Relaxed structures: P-3m1 CaZn2P2(10-11) on R-3m KBiS2(10-11)

2 cells of CaZn2P2(10-11) on 2 of KBiS2(10-11), with [2-1-1-3] along [01-1-1]; the film is strained by +2.6% and −2.3% in the plane and +0.3% along its normal. The learned potential PET-MAD placed the film on the substrate, for up to three pairs of terminations. DFT then relaxed up to 6 Å on each side of the interface, with the rest of the substrate held and the rest of the film rigid, and the same atoms of each slab alone.

The interface (12 Bi, 16 Ca, 12 K, 32 P, 24 S and 32 Zn atoms), relaxed in r2SCAN+rVV10:
128
Lattice="-2.0539 7.4497 0 -8.2157 0 0 0 0 60.48" pbc="T T F"
Bi -8.255 0.96 7.71
S -6.25 2.323 8.337
S -1.959 2.418 8.387
K -4.183 4.562 8.95
K -8.139 4.637 9.207
S -2.093 6.86 9.808
S -6.138 6.862 10.106
Bi -6.055 1.136 10.906
Bi -2.147 1.156 10.924
S -4.124 2.922 11.751
S -8.21 2.908 11.894
K -2.049 5.181 12.646
K -6.165 5.169 12.713
S -6.162 0 13.523
S -2.054 0 13.523
Bi -8.216 1.743 14.443
Bi -4.108 1.743 14.443
S -6.162 3.486 15.363
S -2.054 3.486 15.363
K -8.216 5.751 16.199
K -4.108 5.751 16.199
S -8.216 0.566 17.035
S -4.108 0.566 17.035
Bi -6.162 2.309 17.955
Bi -2.054 2.309 17.955
S -8.216 4.053 18.875
S -4.108 4.053 18.875
K -6.162 6.317 19.711
K -2.054 6.317 19.711
S -6.162 1.132 20.547
S -2.054 1.132 20.547
Bi -8.216 2.875 21.467
Bi -4.108 2.875 21.467
S -6.162 4.619 22.388
S -2.054 4.619 22.388
K -4.096 6.943 23.218
K -8.227 6.97 23.186
S -8.224 1.753 24.023
S -4.098 1.738 24.085
Bi -6.081 3.564 24.918
Bi -2.131 3.559 24.914
S -8.196 5.287 25.712
S -4.12 5.247 25.784
K -2.082 7.436 26.83
K -4.069 0.056 26.891
S -6.254 2.277 27.702
S -1.958 2.307 27.728
Bi -8.201 3.855 28.111
Zn -4.081 5.781 30.146
P -6.129 6.962 30.347
Ca -6.111 1.631 30.438
Zn -8.201 5.892 30.428
P -2.046 6.977 30.36
Ca -2.062 1.616 30.47
P -4.088 3.614 30.908
P -8.199 3.594 31.028
Zn -6.086 4.641 31.741
Zn -2.094 4.658 31.742
Zn -6.133 7.377 32.785
Zn -2.042 7.383 32.785
P -6.14 1.025 33.49
P -2.034 1.029 33.501
Ca -8.197 3.072 33.834
Ca -4.088 3.085 33.784
P -6.149 5.184 34.041
P -2.033 5.182 34.045
Zn -8.2 6.308 34.703
Zn -4.09 6.299 34.704
Zn -6.143 1.423 35.927
Zn -2.035 1.423 35.927
P -8.197 2.538 36.636
P -4.089 2.538 36.636
Ca -6.143 4.608 36.866
Ca -2.036 4.608 36.866
P -8.197 6.678 37.096
P -4.089 6.678 37.096
Zn -8.197 0.342 37.805
Zn -4.089 0.342 37.805
Zn -8.197 2.964 39.024
Zn -4.089 2.964 39.024
P -6.143 4.078 39.732
P -2.035 4.078 39.732
Ca -8.197 6.149 39.962
Ca -4.089 6.149 39.962
P -8.197 0.769 40.193
P -4.089 0.769 40.193
Zn -6.143 1.883 40.901
Zn -2.035 1.883 40.901
Zn -6.143 4.505 42.12
Zn -2.035 4.505 42.12
P -8.197 5.619 42.829
P -4.089 5.619 42.829
Ca -8.197 0.24 43.059
Ca -4.089 0.24 43.059
P -6.143 2.309 43.289
P -2.035 2.309 43.289
Zn -8.197 3.424 43.998
Zn -4.089 3.424 43.998
Zn -8.197 6.045 45.217
Zn -4.089 6.045 45.217
P -6.143 7.16 45.926
P -2.035 7.16 45.926
Ca -6.143 1.78 46.156
Ca -2.035 1.78 46.156
P -8.197 3.85 46.386
P -4.089 3.85 46.386
Zn -6.143 4.964 47.095
Zn -2.035 4.964 47.095
Zn -8.197 0.137 48.314
Zn -4.089 0.137 48.314
P -6.141 1.253 48.977
P -2.033 1.253 48.977
Ca -8.195 3.315 49.243
Ca -4.088 3.315 49.243
P -6.142 5.389 49.484
P -2.034 5.389 49.484
Zn -8.198 6.527 50.189
Zn -4.09 6.527 50.189
Zn -6.141 1.759 51.314
Zn -2.033 1.759 51.314
P -8.193 2.814 52.15
P -4.085 2.814 52.15
Ca -6.139 4.833 52.329
Ca -2.032 4.833 52.329
P -8.197 6.892 52.609
P -4.089 6.892 52.609
Zn -8.197 0.588 52.786
Zn -4.089 0.588 52.786

The slab of R-3m KBiS2(10-11) alone (12 Bi, 12 K and 24 S atoms), relaxed in r2SCAN+rVV10:
48
Lattice="-2.0539 7.4497 0 -8.2157 0 0 0 0 33.6" pbc="T T F"
Bi -8.255 0.96 6.554
S -6.25 2.323 7.18
S -1.959 2.418 7.23
K -4.183 4.562 7.793
K -8.139 4.637 8.051
S -2.093 6.86 8.651
S -6.138 6.862 8.949
Bi -6.055 1.136 9.749
Bi -2.147 1.156 9.767
S -4.124 2.922 10.594
S -8.21 2.908 10.737
K -2.049 5.181 11.489
K -6.165 5.169 11.556
S -6.162 0 12.366
S -2.054 0 12.366
Bi -8.216 1.743 13.287
Bi -4.108 1.743 13.287
S -6.162 3.486 14.207
S -2.054 3.486 14.207
K -8.216 5.751 15.043
K -4.108 5.751 15.043
S -8.216 0.566 15.879
S -4.108 0.566 15.879
Bi -6.162 2.309 16.799
Bi -2.054 2.309 16.799
S -8.216 4.053 17.719
S -4.108 4.053 17.719
K -6.162 6.317 18.555
K -2.054 6.317 18.555
S -6.162 1.132 19.391
S -2.054 1.132 19.391
Bi -8.216 2.875 20.311
Bi -4.108 2.875 20.311
S -6.162 4.619 21.231
S -2.054 4.619 21.231
K -4.101 6.899 22.038
K -8.216 6.889 22.107
S -8.215 1.719 22.853
S -4.096 1.701 23.01
Bi -6.07 3.459 23.822
Bi -2.168 3.483 23.837
S -4.129 5.201 24.635
S -8.175 5.21 24.93
K -2.131 7.439 25.526
K -4.026 0.038 25.809
S -6.258 2.192 26.353
S -1.97 2.295 26.408
Bi -8.177 3.66 27.022

The strained slab of P-3m1 CaZn2P2(10-11) alone (16 Ca, 32 P and 32 Zn atoms), relaxed in r2SCAN+rVV10:
80
Lattice="-2.0539 7.4497 0 -8.2157 0 0 0 0 35.84" pbc="T T F"
Zn -8.192 5.799 6.659
Zn -4.085 5.799 6.659
P -6.138 6.955 6.812
P -2.03 6.955 6.812
Ca -6.139 1.537 7.097
Ca -2.032 1.537 7.097
P -8.195 3.568 7.264
P -4.088 3.568 7.264
Zn -6.141 4.609 8.103
Zn -2.033 4.609 8.103
Zn -6.138 7.326 9.226
Zn -2.03 7.326 9.226
P -6.138 1.004 9.943
P -2.03 1.004 9.943
Ca -8.194 3.071 10.186
Ca -4.086 3.071 10.186
P -6.142 5.146 10.438
P -2.034 5.146 10.438
Zn -8.195 6.258 11.122
Zn -4.087 6.258 11.122
Zn -6.139 1.412 12.336
Zn -2.031 1.412 12.336
P -8.193 2.526 13.045
P -4.085 2.526 13.045
Ca -6.139 4.596 13.275
Ca -2.031 4.596 13.275
P -8.193 6.666 13.505
P -4.085 6.666 13.505
Zn -8.193 0.331 14.214
Zn -4.085 0.331 14.214
Zn -8.193 2.953 15.433
Zn -4.085 2.953 15.433
P -6.139 4.067 16.141
P -2.031 4.067 16.141
Ca -8.193 6.137 16.371
Ca -4.085 6.137 16.371
P -8.193 0.758 16.602
P -4.085 0.758 16.602
Zn -6.139 1.872 17.31
Zn -2.031 1.872 17.31
Zn -6.139 4.493 18.529
Zn -2.031 4.493 18.529
P -8.193 5.608 19.238
P -4.085 5.608 19.238
Ca -8.193 0.228 19.468
Ca -4.085 0.228 19.468
P -6.139 2.298 19.698
P -2.031 2.298 19.698
Zn -8.193 3.412 20.407
Zn -4.085 3.412 20.407
Zn -8.193 6.034 21.626
Zn -4.085 6.034 21.626
P -6.139 7.149 22.335
P -2.031 7.149 22.335
Ca -6.139 1.769 22.565
Ca -2.031 1.769 22.565
P -8.193 3.839 22.795
P -4.085 3.839 22.795
Zn -6.139 4.953 23.504
Zn -2.031 4.953 23.504
Zn -8.193 0.125 24.723
Zn -4.085 0.125 24.723
P -6.136 1.242 25.386
P -2.028 1.242 25.386
Ca -8.191 3.304 25.652
Ca -4.083 3.304 25.652
P -6.138 5.378 25.893
P -2.03 5.378 25.893
Zn -8.194 6.515 26.598
Zn -4.086 6.515 26.598
Zn -6.137 1.748 27.723
Zn -2.029 1.748 27.723
P -8.189 2.803 28.559
P -4.081 2.803 28.559
Ca -6.135 4.822 28.739
Ca -2.027 4.822 28.739
P -8.193 6.88 29.018
P -4.085 6.88 29.018
Zn -8.192 0.577 29.195
Zn -4.085 0.577 29.195
